Relaxed structures: amorphous SiO2/HfO2 with an oxide layer of 50% Ba and 50% Sm

Each slab has the added oxide between SiO2 below and HfO2 above. Learned potentials melted, quenched and relaxed it. DFT then relaxed only its middle, for up to 12 steps.

A slab (Ba4Hf24O106Si24Sm4), relaxed in r2SCAN:
162
Lattice="10.5 0 0 0 10.5 0 0 0 30" pbc="T T F"
O 4.485 0.013 5.069
O 4.401 7.62 5.132
O 4.502 2.638 5.616
O 2.312 8.982 5.709
Si 3.951 9.093 5.668
O 3.802 5.15 5.811
Si 5.057 1.201 6.066
O 6.688 1.162 6.231
O 2.048 3.235 6.444
Si 4.222 6.594 6.412
Si 3.596 3.694 6.46
O 0.42 6.954 6.846
Si 1.615 8.083 6.918
O 8.996 0.065 7.118
O 10.227 4.294 7.069
O 4.698 9.013 7.132
O 5.656 6.439 7.155
O 8.428 6.353 7.345
O 2.917 7.122 7.327
Si 7.608 0.792 7.547
Si 0.862 3.185 7.544
O 4.47 0.941 7.583
Si 9.959 5.845 7.585
O 0.477 1.61 7.727
O 0.916 9.347 7.719
Si 10.395 0.1 7.98
O 4.059 3.789 8.007
Si 6.963 6.134 8.047
O 6.933 4.547 8.338
Si 5.059 10.08 8.28
O 8.03 2.126 8.419
O 6.671 10.283 8.446
O 1.39 3.783 8.97
O 10.201 5.774 9.194
Si 7.235 3.26 9.264
O 6.852 7.024 9.405
Si 4.335 3.248 9.504
O 4.107 9.676 9.461
O 5.82 2.578 9.632
O 10.012 10.494 9.56
Si 0.717 4.82 10.036
O 3.388 2.1 10.095
O 4.313 4.602 10.387
O 8.003 3.574 10.65
O 1.768 5.806 10.74
O 1.766 0.353 10.891
Si 6.668 7.341 10.992
Si 4.042 9.194 10.975
Si 0.231 10.425 11.011
O 10.489 3.979 11.212
O 2.873 8.134 11.2
O 5.406 8.42 11.276
Si 2.965 1.306 11.455
O 0.04 8.934 11.609
O 6.073 6.012 11.732
O 4.083 0.086 11.821
O 7.771 8.102 11.795
Si 9 3.957 11.878
Si 4.867 4.919 11.877
Si 2.411 6.738 11.869
O 10.02 0.987 11.994
Ba 7.008 0.006 12.185
O 8.682 5.414 12.478
O 3.633 5.882 12.559
O 2.813 2.212 12.719
O 5.323 3.676 12.71
O 8.934 2.903 13.129
O 1.406 7.197 13.051
Si 0.255 8.442 13.139
Si 9.678 1.436 13.539
O 9.537 7.578 13.822
Si 9.027 6.023 13.965
O 8.538 0.454 14.054
Ba 5.51 7.452 14.134
O 0.675 9.621 14.116
Sm 4.916 2.135 14.385
O 5.717 10.382 14.523
Ba 1.93 3.769 14.582
O 10.159 5.109 14.649
O 0.184 1.8 14.752
O 7.716 5.939 14.938
O 3.155 1.403 15.489
O 4.262 4.134 15.491
O 2.669 9.121 15.741
O 6.775 2.282 15.754
Hf 1.561 0.309 15.896
Ba 0.956 7.381 15.912
Sm 8.809 3.548 15.955
O 6.733 8.501 16.181
Sm 7.848 10.477 16.171
O 5.2 6.479 16.61
Sm 4.618 9.665 16.616
Hf 7.258 6.763 16.889
O 2.178 5.275 17.027
O 10.469 10.108 17.062
Hf 4.11 4.959 17.238
O 9.189 7.347 17.157
O 8.621 1.825 17.505
O 7.12 4.415 17.53
O 1.184 1.983 17.591
O 9.794 4.675 17.565
Hf 6.238 2.5 17.72
O 6.108 0.466 17.815
O 2.838 0.082 17.922
O 4.301 2.986 17.944
O 8.325 9.688 18.434
Hf 0.802 5.421 18.535
Hf 10.139 1.02 18.585
O 1.239 7.493 18.599
O 4.367 8.432 18.582
O 7.075 6.806 18.9
Hf 9.686 8.289 18.87
Hf 2.775 1.861 18.983
Hf 8.118 4.807 19.342
Hf 2.65 9.108 19.392
O 4.005 5.693 19.583
O 6.483 2.192 19.677
O 0.55 9.684 19.71
Hf 7.081 0.224 19.795
O 9.745 6.197 19.786
O 9.307 3.326 19.866
Hf 5.34 7.209 19.948
O 1.472 4.287 19.956
O 1.08 1.662 20.17
O 8.94 0.655 20.3
O 3.269 0.369 20.393
O 6.574 4.603 20.427
O 3.793 2.914 20.573
O 6.461 9.045 20.651
O 9.169 8.321 20.891
O 3.457 8.241 21.042
Hf 0.138 3.078 21.325
Hf 3.008 4.762 21.352
Hf 5.689 3.007 21.503
Hf 10.184 10.097 21.695
O 6.394 1.004 21.85
Hf 10.329 6.628 21.789
O 6.153 6.867 21.769
O 1.85 6.374 21.995
Hf 2.753 1.283 22.23
O 9.943 4.708 22.276
Hf 7.615 8.326 22.311
O 9.902 1.54 22.372
O 2.001 3.211 22.402
O 4.635 4.835 22.504
O 1.468 10.338 22.533
O 7.423 3.415 22.568
O 0.381 8.249 22.781
Hf 2.473 8.407 22.785
O 8.558 10.006 22.928
O 8.679 6.748 23.017
O 4.469 2.026 23.054
Hf 5.509 0.091 23.467
Hf 8.191 1.664 23.488
Hf 5.277 6.548 23.527
O 3.589 10.14 23.485
O 6.075 8.619 23.637
Hf 8.315 4.791 23.702
O 3.522 7.28 24.029
O 6.661 5.55 24.501
O 8.914 3.135 24.607
O 6.749 0.972 24.657

A slab (Ba4Hf24O106Si24Sm4), relaxed in r2SCAN:
162
Lattice="10.5 0 0 0 10.5 0 0 0 30" pbc="T T F"
O 0.985 2.749 5.476
O 1.237 5.369 5.603
O 4.037 5.784 5.674
O 2.299 7.861 5.828
O 2.121 0.061 5.85
O 10.129 0.573 5.851
O 9.185 4.072 6.059
Si 1.067 1.28 6.185
O 7.373 2.01 6.238
Si 0.334 4.105 6.173
O 6.572 4.59 6.162
Si 2.515 6.272 6.151
O 6.233 7.219 6.222
O 8.583 8.67 6.155
Si 5.492 5.781 6.488
Si 7.741 3.559 6.69
Si 1.964 9.177 6.725
O 6.373 9.893 6.695
Si 9.562 9.841 6.763
Si 7.108 8.425 6.854
Si 7.122 0.737 7.253
O 0.416 9.106 7.275
O 8.574 0.166 7.78
O 1.441 1.63 7.754
O 0.587 4.054 7.774
O 2.531 6.176 7.769
O 5.068 5.57 8.048
O 2.905 9.26 8.051
O 7.752 3.458 8.345
O 3.155 3.699 8.319
O 7.347 8.009 8.414
O 6.284 1.317 8.51
Si 1.657 3.068 8.491
Si 3.575 5.255 8.603
Si 6.953 2.51 9.428
Si 2.662 9.396 9.652
O 1.327 8.545 9.844
O 9.419 7.993 9.922
Si 7.821 8.156 9.921
O 2.273 0.398 10.04
O 1.522 2.852 10.098
O 3.384 5.741 10.093
O 5.873 3.322 10.329
O 7.434 9.68 10.315
O 8.025 1.797 10.448
Si 0.018 8.886 10.678
O 3.761 8.897 10.746
O 9.915 10.405 10.797
Si 8.348 0.315 11.016
Si 2.286 1.698 10.964
O 7.315 7.097 11.038
O 3.868 1.916 11.261
Si 4.955 3.075 11.687
Si 3.284 5.687 11.69
O 3.962 4.298 12.111
O 1.719 5.945 12.102
O 0.365 8.362 12.157
O 4.275 6.819 12.284
Si 4.204 8.431 12.26
O 1.586 1.497 12.388
O 9.498 6.21 12.452
Si 7.922 6.733 12.528
O 5.658 9.151 12.459
O 7.918 0.202 12.587
Si 0.488 6.848 12.725
O 5.769 2.551 12.936
O 7.035 5.699 13.308
Si 7.017 9.526 13.306
O 7.956 8.174 13.407
O 3.308 8.803 13.566
Ba 4.199 0.812 13.977
Si 1.298 1.85 13.971
Ba 8.03 3.452 14.036
O 10.374 2.539 14.234
O 0.795 7.054 14.279
O 2.496 2.768 14.595
O 6.469 10.127 14.679
O 1.159 0.435 14.766
Hf 2.535 7.749 15.339
O 3.037 5.902 15.384
O 9.617 5.155 15.533
Ba 5.723 6.108 15.546
Sm 1.145 4.391 15.718
Sm 9.504 7.372 15.874
Hf 10.118 1.044 16.053
O 8.246 1.776 16.09
O 9.38 9.748 16.392
O 7.388 7.872 16.559
O 4.077 8.205 16.571
O 0.811 2.415 16.749
O 6.561 3.916 16.712
O 1.09 7.965 16.747
Sm 7.248 10.191 16.773
Ba 4.094 2.845 17.488
Hf 7.787 2.97 17.849
O 2.019 4.155 18.142
O 6.312 1.435 18.227
O 9.543 1.387 18.338
O 9.567 4.01 18.305
O 5.68 6.297 18.417
O 9.622 6.806 18.412
O 2.519 6.541 18.537
Hf 4.181 7.735 18.531
O 2.303 1.38 18.555
Hf 0.692 2.714 18.765
Sm 7.5 7.665 18.769
Hf 0.933 7.808 18.786
O 5.54 9.155 19.008
O 2.728 8.975 19.176
O 7.917 9.773 19.21
O 7.416 4.072 19.584
O 0.357 9.465 19.746
O 4.205 4.038 19.786
Hf 6.068 0.367 19.944
Hf 9.479 5.245 19.919
Hf 2.331 0.186 20.049
Hf 9.396 0.306 20.035
Hf 2.46 5.135 19.979
Hf 5.804 5.143 20.116
O 0.672 4.093 20.33
O 4.212 0.983 20.489
O 0.662 1.423 20.542
O 0.707 6.587 20.463
O 4.201 6.593 20.545
O 7.708 1.383 20.614
O 7.738 6.407 20.575
O 2.44 0.106 22.184
O 5.949 0.11 22.182
O 9.45 0.109 22.178
O 2.438 5.358 22.186
O 5.947 5.363 22.182
O 9.444 5.362 22.189
O 2.443 2.63 22.384
O 5.945 2.634 22.374
O 9.444 2.637 22.376
O 2.453 7.883 22.381
O 5.952 7.886 22.373
O 9.455 7.884 22.381
Hf 0.691 1.516 22.667
Hf 4.195 1.519 22.67
Hf 7.697 1.518 22.663
Hf 0.701 6.767 22.674
Hf 4.202 6.769 22.668
Hf 7.701 6.769 22.669
Hf 2.443 4.101 23.77
Hf 5.947 4.103 23.764
Hf 9.444 4.102 23.769
Hf 2.453 9.352 23.77
Hf 5.954 9.351 23.765
Hf 9.454 9.355 23.765
O 0.696 0.141 24.139
O 4.198 0.143 24.138
O 7.706 0.143 24.133
O 0.696 5.391 24.146
O 4.194 5.393 24.136
O 7.692 5.395 24.141
O 0.69 2.95 24.196
O 4.197 2.954 24.195
O 7.693 2.953 24.192
O 0.706 8.199 24.202
O 4.208 8.202 24.196
O 7.701 8.202 24.194

A slab (Ba4Hf24O106Si24Sm4), relaxed in r2SCAN:
162
Lattice="10.5 0 0 0 10.5 0 0 0 30" pbc="T T F"
O 5.09 1.649 5.481
O 2.459 2.173 5.497
O 3.092 10.142 5.464
O 7.808 2.2 5.746
O 2.63 7.328 5.771
Si 3.602 1.123 5.966
O 6.095 4.151 6.008
O 10.441 2.784 6.061
O 9.418 0.23 6.224
Si 6.279 2.517 6.198
O 2.141 4.635 6.154
O 0.182 6.115 6.216
Si 3.26 8.761 6.314
Si 1.507 3.139 6.393
Si 9.194 1.832 6.523
Si 1.749 6.162 6.547
O 4.846 8.746 6.537
O 8.343 5.433 6.654
O 9.32 8.074 6.781
Si 6.777 5.261 6.998
O 6.265 6.781 6.953
O 7.219 9.412 7.076
Si 9.443 6.507 7.152
Si 8.832 9.543 7.177
Si 6.088 8.315 7.444
O 3.617 1.126 7.597
O 6.202 2.205 7.797
O 2.619 8.9 7.792
O 1.699 2.822 7.988
O 8.988 1.961 8.147
O 1.749 6.509 8.154
O 6.53 4.688 8.498
Si 3.077 2.262 8.624
O 4.138 3.494 8.725
O 9.324 9.931 8.676
O 9.465 6.393 8.784
Si 5.746 3.326 8.875
Si 2.61 7.685 8.866
O 5.972 8.357 9.076
O 3.969 6.852 9.18
Si 8.858 0.84 9.365
O 7.341 0.708 9.972
O 2.863 1.628 10.061
Si 5.223 7.389 10.185
O 1.795 8.206 10.151
O 6.307 3.066 10.344
Ba 1.262 4.29 10.289
O 9.764 1.361 10.601
Sm 8.452 5.841 10.682
O 6.207 6.295 10.752
Si 6.615 1.648 11.092
O 0.291 6.26 11.254
O 9.394 3.81 11.431
O 4.511 8.247 11.409
Si 3.606 1.903 11.52
Si 1.035 7.647 11.489
O 5.125 1.235 11.561
O 3.372 3.449 11.796
Si 9.292 2.272 11.902
O 0.01 8.746 12.092
O 7.705 1.953 12.255
O 2.757 0.978 12.507
O 8.402 7.14 12.484
O 2.273 7.303 12.528
Si 3.766 7.949 12.845
Si 9.155 8.472 13.008
O 10.285 1.894 13.114
O 8.184 9.742 13.157
O 4.498 6.858 13.742
O 3.445 9.282 13.736
Si 3.02 0.323 13.945
Ba 2.894 4.813 13.885
Ba 6.792 6.084 14.323
Si 0.319 1.605 14.643
O 9.617 8.213 14.563
O 1.586 0.535 14.695
O 4.206 1.051 14.765
O 5.172 4.032 14.891
O 0.833 3.086 15.156
Sm 8.027 10.132 15.323
O 9.694 1.042 15.596
Hf 5.105 2.417 15.866
O 1.465 5.73 16.019
O 6.643 8.385 16.015
Sm 0.206 7.7 16.376
O 6.869 1.759 16.492
Hf 0.227 4.296 16.623
O 9.473 5.971 16.976
O 3.591 2.887 17.068
O 6.55 5.923 17.082
O 8.869 3.602 17.151
O 9.178 9.162 17.215
Si 6.353 7.513 17.294
Ba 3.522 5.536 17.756
O 4.937 7.846 18.059
Hf 7.895 2.234 18.261
O 1.204 3.832 18.345
O 1.605 7.68 18.377
Hf 8.2 5.315 18.453
O 6.901 0.316 18.599
O 1.631 0.511 18.558
O 6.608 3.804 18.551
O 7.364 7.631 18.659
Hf 2.781 2.252 18.755
Sm 3.196 9.305 18.768
Hf 8.407 9.506 18.951
O 4.213 0.858 19.077
O 9.32 0.922 19.196
O 9.017 3.661 19.607
O 9.839 6.043 19.628
O 3.872 3.452 19.829
O 4.643 5.933 20.035
Hf 0.491 0.374 20.173
Hf 0.326 4.186 20.202
Hf 0.697 7.434 20.154
Hf 5.82 7.472 20.207
O 9.903 9.048 20.166
Hf 5.759 0.37 20.252
Hf 5.653 4.127 20.286
O 4.634 9.107 20.423
O 1.385 2.282 20.565
O 7.111 5.717 20.598
O 6.675 2.205 20.659
O 1.672 5.714 20.704
O 1.841 9.26 20.67
O 7.135 9.276 20.719
O 0.567 0.498 22.331
O 5.817 0.493 22.343
O 0.562 3.994 22.332
O 5.812 3.988 22.345
O 0.565 7.495 22.333
O 5.814 7.484 22.344
O 3.096 0.493 22.527
O 8.345 0.491 22.537
O 3.092 3.997 22.529
O 8.339 3.988 22.545
O 3.094 7.495 22.529
O 8.342 7.49 22.54
Hf 1.979 2.244 22.81
Hf 7.228 2.238 22.831
Hf 1.978 5.745 22.813
Hf 7.228 5.739 22.831
Hf 1.979 9.245 22.813
Hf 7.231 9.24 22.827
Hf 4.562 0.491 23.924
Hf 9.82 0.492 23.922
Hf 4.561 3.992 23.925
Hf 9.82 3.989 23.924
Hf 4.561 7.491 23.925
Hf 9.818 7.491 23.923
O 0.615 2.244 24.289
O 3.416 2.244 24.34
O 5.858 2.238 24.304
O 0.614 5.742 24.29
O 3.415 5.745 24.345
O 5.859 5.737 24.304
O 0.613 9.247 24.288
O 3.415 9.243 24.347
O 5.857 9.241 24.294
O 8.672 2.238 24.357
O 8.674 5.742 24.353
O 8.672 9.242 24.353

A slab (Ba4Hf24O106Si24Sm4), relaxed in r2SCAN:
162
Lattice="10.5 0 0 0 10.5 0 0 0 29" pbc="T T F"
O 4.387 8.602 5.093
O 2.157 7.042 5.234
O 7.006 9.18 5.259
O 1.742 9.541 5.312
O 4.971 0.527 5.504
O 9.665 8.575 5.521
Si 2.89 8.423 5.669
Si 5.517 9.542 5.81
O 5.868 2.868 5.948
O 10.315 5.756 5.913
O 10.125 0.453 6.041
O 2.182 4.626 5.973
O 7.888 6.806 6.017
O 8.047 4.34 6.118
Si 8.16 8.385 6.092
Si 0.329 9.527 6.131
Si 1.388 6 6.211
O 3.144 2.26 6.256
Si 4.702 1.822 6.415
O 0.4 2.81 6.432
Si 8.85 5.644 6.582
Si 1.938 3.24 6.736
Si 7.188 3.207 6.84
Si 9.874 1.693 7.013
O 8.286 2.009 6.995
O 3.113 8.473 7.286
O 5.635 9.435 7.423
O 1.496 6.551 7.742
O 8.072 8.752 7.687
O 0.643 9.047 7.669
O 4.987 1.571 8.007
O 8.966 5.626 8.205
Si 1.843 8.073 8.21
O 1.97 3.516 8.321
O 6.578 3.609 8.309
O 10.328 1.296 8.498
Si 6.776 9.222 8.55
O 6.874 7.49 9.155
Si 8.038 6.393 9.417
Si 4.843 2.242 9.511
O 4.124 3.726 9.562
O 8.334 0.452 9.719
Si 7.327 3.589 9.746
Si 2.527 4.005 9.749
O 8.819 3.029 9.822
O 2.087 8.113 9.792
Si 9.522 1.542 9.912
O 6.3 9.809 9.973
O 7.266 5.134 10.229
O 2.144 5.508 10.166
O 6.217 2.624 10.43
O 4.165 1.235 10.526
O 9.093 6.894 10.548
Si 2.64 6.904 10.843
O 1.929 3.077 10.937
O 4.201 6.913 10.966
Si 7.513 10.307 10.976
Ba 1.974 0.063 11.084
O 10.267 1.254 11.265
O 8.437 9.143 11.645
Si 8.665 7.561 11.982
Sm 5.529 5.578 12.131
O 7.159 0.76 12.17
O 1.872 7.255 12.234
Si 2.382 3.137 12.524
Sm 5.174 1.878 12.581
O 3.769 3.988 12.655
O 7.351 6.964 12.67
O 2.723 1.651 13.027
O 9.887 7.471 13.04
O 6.618 3.575 13.237
O 1.206 3.827 13.406
Si 0.918 7.941 13.374
O 1.021 9.54 13.356
Ba 9.288 0.614 13.778
O 4.853 6.511 13.94
O 5.108 0.279 14.014
O 9.171 3.649 14.117
Si 7.559 3.629 14.558
Si 0.206 3.593 14.687
O 1.258 7.402 14.887
Sm 6.504 7.538 14.881
O 7.117 4.976 15.342
Ba 3.449 5.074 15.265
Ba 2.512 0.162 15.351
O 0.503 2.228 15.486
O 7.438 2.214 15.457
O 7.638 9.652 15.572
Hf 5.903 0.391 15.748
O 0.645 4.817 15.68
O 8.623 7.089 16.092
O 5.022 9.098 16.057
O 4.386 1.855 16.222
Hf 0.066 6.685 16.353
O 5.919 6.713 16.985
O 8.994 4.096 17.099
Hf 7.504 5.477 17.339
Hf 8.421 8.96 17.357
O 9.11 0.376 17.507
O 10.407 8.37 17.525
O 6.324 1.187 17.692
Hf 8.088 2.316 17.683
O 3.115 3.887 17.682
O 3.077 9.403 17.699
Sm 0.72 3.49 17.83
Hf 4.718 8.178 17.911
Hf 4.764 2.705 18.048
O 6.552 3.755 17.966
O 0.72 6.021 18.171
O 6.618 9.103 18.268
O 3.611 6.67 18.513
O 8.519 6.669 18.659
O 1.261 1.028 18.891
O 9.617 2.528 18.959
O 4.355 1.158 19.298
Hf 3.073 5.021 19.432
Hf 10.236 7.441 19.373
Hf 2.724 10.283 19.379
Hf 6.159 0.144 19.472
Hf 9.837 0.573 19.48
O 8.925 9.106 19.587
O 7.844 1.19 19.705
O 4.601 3.856 19.853
O 1.413 3.985 19.91
O 1.22 8.89 19.935
O 4.655 9.117 19.861
O 3.005 5.113 21.532
O 6.507 5.109 21.532
O 10.005 5.112 21.531
O 3.012 10.358 21.527
O 6.506 10.361 21.53
O 10.013 10.363 21.527
O 3.008 2.585 21.718
O 6.503 2.584 21.722
O 10.005 2.587 21.725
O 3.006 7.833 21.728
O 6.51 7.831 21.72
O 10.002 7.835 21.726
Hf 1.256 3.702 22.011
Hf 4.755 3.704 22.013
Hf 8.254 3.702 22.013
Hf 1.255 8.949 22.01
Hf 4.759 8.95 22.012
Hf 8.255 8.952 22.011
Hf 3.008 1.114 23.109
Hf 6.505 1.116 23.113
Hf 10.007 1.114 23.111
Hf 3.003 6.364 23.118
Hf 6.506 6.365 23.115
Hf 10.001 6.364 23.116
O 1.26 2.26 23.534
O 4.753 2.265 23.541
O 8.254 2.264 23.54
O 1.253 5.068 23.487
O 4.753 5.072 23.488
O 8.254 5.072 23.486
O 1.249 7.51 23.54
O 4.758 7.513 23.539
O 8.252 7.516 23.546
O 1.26 10.318 23.482
O 4.759 10.321 23.484
O 8.26 10.325 23.479

A slab (Ba4Hf24O106Si24Sm4), relaxed in r2SCAN:
162
Lattice="10.5 0 0 0 10.5 0 0 0 29" pbc="T T F"
O 1.002 2.716 5.022
O 2.278 7.878 5.043
O 2.104 0.169 5.084
O 9.487 4.816 5.139
O 1.642 5.239 5.15
O 3.65 2.209 5.287
O 10.461 9.365 5.346
Si 2.14 1.703 5.636
Si 0.465 4.179 5.564
Si 1.547 9.244 5.625
O 4.192 6.049 5.729
Si 2.596 6.413 5.748
O 9.032 7.354 5.729
O 7.857 9.764 5.692
O 6.905 5.936 5.787
O 5.622 3.816 5.886
Si 8.516 5.862 6
O 6.033 1.217 6.058
Si 4.952 2.414 6.234
Si 9.152 8.893 6.158
Si 5.515 5.344 6.401
Si 6.982 0.121 6.761
O 0.287 3.91 7.154
O 1.738 9.137 7.229
O 2.01 1.713 7.272
O 2.138 6.531 7.303
O 8.753 5.523 7.564
O 6.092 9.52 7.59
O 8.085 0.843 7.744
O 4.447 2.524 7.785
O 9.304 9.105 7.793
O 5.449 5.414 8.037
Si 2.284 7.912 8.126
O 3.814 0.083 8.152
Si 3.244 1.565 8.315
Si 9.769 4.477 8.254
O 3.886 8.082 8.374
Si 4.805 9.402 8.562
Si 8.874 10.348 8.781
O 0.11 5.52 9.15
O 9.293 3.287 9.206
Si 6.473 5.417 9.275
O 1.473 7.756 9.518
O 9.873 0.787 9.661
O 2.904 1.877 9.826
O 7.178 6.674 9.753
O 7.821 9.723 9.841
O 6.529 3.95 9.866
O 5.238 9.454 10.117
O 6.184 1.335 10.188
Si 0.321 6.729 10.2
Si 9.657 2.244 10.424
Si 6.545 10.322 10.649
O 9.595 7.524 10.775
Si 6.688 2.698 10.952
Ba 3.413 4 11.138
O 8.25 2.316 11.286
O 1.021 5.882 11.408
O 0.296 2.58 11.501
Sm 7.629 7.691 11.862
Ba 3.142 9.934 11.863
O 5.669 6.566 11.981
O 5.856 3.005 12.241
O 6.777 9.914 12.154
O 3.16 6.641 12.285
Si 1.599 6.528 12.788
O 2.887 2.299 12.917
O 1.111 8.12 12.872
O 0.579 0.151 12.97
Si 4.577 6.76 13.139
Hf 0.855 2.057 13.426
O 4.401 8.291 13.741
O 9.179 8.953 13.784
Si 0.296 9.234 13.752
O 4.498 0.453 13.923
Ba 7.254 1.455 14.015
O 1.352 5.636 14.044
O 7.38 7.106 14.127
Si 3.686 1.812 14.285
O 4.559 5.717 14.342
O 10.025 2.542 14.7
Si 8.091 8.314 14.919
O 4.653 2.82 15.083
O 2.254 1.614 15.158
O 0.981 9.352 15.177
O 7.01 9.528 15.244
Hf 4.988 9.298 15.354
Sm 6.148 4.834 15.667
O 7.652 3.125 15.92
Ba 2.447 6.326 16.245
O 8.91 7.807 16.185
O 3.746 10.378 16.44
Hf 9.44 3.098 16.664
O 4.867 7.802 16.658
Hf 1.758 10.42 16.706
O 9.675 5.02 17.014
O 0.142 1.22 17.168
Sm 3.625 2.687 17.208
O 4.788 4.542 17.318
O 1.946 4.206 17.652
Hf 8.649 6.587 17.718
O 1.661 8.675 17.695
O 6.969 5.534 17.834
O 7.129 8.27 18.305
O 2.287 1.133 18.414
O 5.593 1.534 18.365
O 8.917 2.479 18.576
Hf 5.144 7.814 18.667
O 3.63 6.414 18.951
Hf 0.264 1.339 19.207
Hf 5.531 4.774 19.217
O 9.442 7.464 19.27
Hf 7.302 1.537 19.433
O 3.889 9.148 19.405
O 9.011 0.139 19.496
Hf 2.17 4.694 19.54
O 3.849 3.54 19.576
Hf 2.036 8.294 19.587
Hf 8.207 8.874 19.831
Sm 4.008 0.87 19.876
O 0.962 3.071 20.096
O 6.501 3.239 20.144
O 1.281 6.504 20.116
O 6 6.568 20.105
O 1.097 10.061 20.133
O 6.43 10.2 20.166
O 2.425 1.374 21.781
O 7.672 1.37 21.769
O 2.428 4.871 21.788
O 7.675 4.877 21.772
O 2.425 8.367 21.781
O 7.673 8.368 21.776
O 5.145 1.362 21.97
O 10.4 1.372 21.971
O 5.15 4.865 21.978
O 10.401 4.869 21.975
O 5.149 8.363 21.976
O 10.4 8.37 21.969
Hf 1.018 3.12 22.27
Hf 6.261 3.114 22.253
Hf 1.019 6.62 22.266
Hf 6.267 6.615 22.264
Hf 1.016 10.119 22.261
Hf 6.262 10.115 22.259
Hf 3.681 1.361 23.366
Hf 8.928 1.369 23.355
Hf 3.684 4.862 23.371
Hf 8.928 4.869 23.358
Hf 3.681 8.361 23.367
Hf 8.931 8.369 23.358
O 2.389 3.114 23.745
O 7.636 3.121 23.721
O 2.389 6.621 23.743
O 7.638 6.62 23.737
O 2.389 10.119 23.733
O 7.637 10.125 23.727
O 4.832 3.109 23.789
O 10.076 3.118 23.791
O 4.832 6.611 23.794
O 10.078 6.621 23.785
O 4.832 10.111 23.791
O 10.078 10.119 23.784

A slab (Ba4Hf24O106Si24Sm4), relaxed in r2SCAN:
162
Lattice="10.5 0 0 0 10.5 0 0 0 29" pbc="T T F"
O 3.56 4.599 5.023
O 1.228 3.155 5.226
O 5.62 2.829 5.349
O 6.222 5.467 5.277
O 1.014 5.761 5.376
O 0.452 0.403 5.62
O 6.392 0.08 5.734
Si 5.069 4.354 5.669
Si 2.032 4.522 5.675
O 8.871 6.285 5.691
O 6.923 8.059 5.798
O 0.21 8.219 5.88
Si 7.275 6.494 6.032
Si 0.953 1.858 6.187
Si 10.4 6.647 6.177
Si 6.131 1.59 6.301
Si 7.186 9.444 6.613
Si 10.399 9.663 6.553
O 8.786 9.761 6.723
O 2.431 1.623 6.796
O 7.603 1.926 6.86
O 10.278 2.245 7.241
O 4.848 4.446 7.276
O 2.263 4.556 7.286
O 5.017 1.381 7.454
O 8.531 4.134 7.616
O 7.056 6.276 7.623
Si 8.781 2.547 7.748
O 0.083 6.417 7.787
Si 3.51 1.493 7.988
O 0.661 9.747 7.998
O 6.623 9.384 8.148
Si 3.548 4.322 8.245
Si 7.683 5.137 8.554
O 3.064 0.186 8.797
O 3.448 2.837 8.893
O 8.489 1.964 9.24
Si 1.73 9.862 9.195
Si 10.11 6.732 9.327
O 6.653 4.36 9.513
O 3.702 5.338 9.463
O 8.719 5.936 9.531
Si 6.272 9.181 9.725
O 2.248 8.474 9.83
O 4.779 8.616 9.792
O 9.898 8.287 9.877
O 0.791 6.01 10.148
O 6.362 0.242 10.173
O 0.786 0.088 10.317
Si 7.659 1.181 10.419
O 7.14 8.319 10.783
Si 3.558 8.393 10.829
Si 10.042 9.62 10.844
O 8.784 0.133 10.982
Si 6.579 3.929 11.076
Si 3.821 5.352 11.08
O 6.813 2.322 11.237
O 3.685 6.907 11.479
O 5.068 4.389 11.556
Si 0.983 5.441 11.636
O 2.462 4.717 11.762
O 10.471 4.211 11.86
O 7.772 4.495 11.974
O 3.475 9.511 11.976
O 0.088 9.24 12.323
Si 7.134 7.868 12.411
O 0.793 6.666 12.659
O 6.153 6.688 12.736
O 8.735 7.532 12.709
Ba 1.206 1.787 12.756
Si 9.113 3.947 12.789
O 9.179 2.369 13.031
Si 10.255 7.861 13.166
O 6.731 9.207 13.334
Sm 4.762 10.454 13.478
O 9.147 4.828 14.089
O 3.789 1.671 14.469
Ba 6.199 4.857 14.621
O 0.078 7.992 14.711
O 1.164 2.349 15.183
O 4.685 9.28 15.333
O 7.256 6.96 15.352
Ba 2.627 6.893 15.544
Hf 6.656 8.749 15.488
Ba 9.123 2.195 15.73
Sm 9.344 6.287 15.809
Hf 2.862 2.499 16.048
O 7.893 10.128 16.01
O 3.927 4.238 16.165
O 0.849 5.298 16.203
O 8.037 4.378 16.413
O 2.774 0.998 17.524
O 2.506 8.52 17.605
O 6.316 8.531 17.557
O 9.483 8.562 17.788
Sm 4.391 9.826 17.758
O 9.42 0.769 17.917
O 6.222 0.704 17.954
O 5.99 3.392 17.968
O 6.003 5.888 18
O 2.725 5.977 17.998
Sm 0.787 9.886 18.005
Hf 0.864 4.87 18.1
O 9.466 5.927 18.074
Hf 7.853 9.908 18.141
O 2.344 3.411 18.16
Hf 4.329 4.613 18.285
Hf 7.669 4.631 18.315
O 10.058 3.373 18.355
Hf 2.755 1.9 19.497
Hf 9.459 1.931 19.542
Hf 6.067 1.999 19.46
Hf 6.085 7.306 19.465
Hf 2.617 7.369 19.457
Hf 9.536 7.372 19.499
O 4.381 8.409 19.519
O 7.803 3.138 19.686
O 0.835 8.454 19.703
O 7.779 8.482 19.689
O 0.882 0.973 19.849
O 4.306 3.179 19.76
O 4.281 0.643 19.871
O 0.863 5.894 19.917
O 7.833 0.63 19.96
O 4.34 5.908 19.977
O 7.787 5.956 19.977
O 2.575 1.842 21.615
O 6.078 1.845 21.612
O 9.569 1.848 21.616
O 2.591 7.091 21.608
O 6.084 7.095 21.608
O 9.577 7.096 21.614
O 2.583 4.564 21.807
O 6.083 4.566 21.81
O 9.583 4.57 21.818
O 2.58 9.816 21.804
O 6.084 9.819 21.803
O 9.582 9.818 21.806
Hf 0.831 0.432 22.097
Hf 4.332 0.433 22.092
Hf 7.831 0.437 22.095
Hf 0.836 5.679 22.097
Hf 4.335 5.682 22.094
Hf 7.832 5.685 22.1
Hf 2.581 3.096 23.2
Hf 6.08 3.096 23.2
Hf 9.579 3.097 23.204
Hf 2.585 8.344 23.193
Hf 6.084 8.347 23.192
Hf 9.583 8.348 23.198
O 0.825 1.8 23.57
O 4.33 1.802 23.567
O 7.824 1.804 23.573
O 0.835 4.242 23.63
O 4.329 4.245 23.625
O 7.83 4.247 23.63
O 0.84 7.05 23.564
O 4.339 7.053 23.566
O 7.829 7.055 23.572
O 0.833 9.491 23.623
O 4.332 9.495 23.617
O 7.835 9.498 23.62
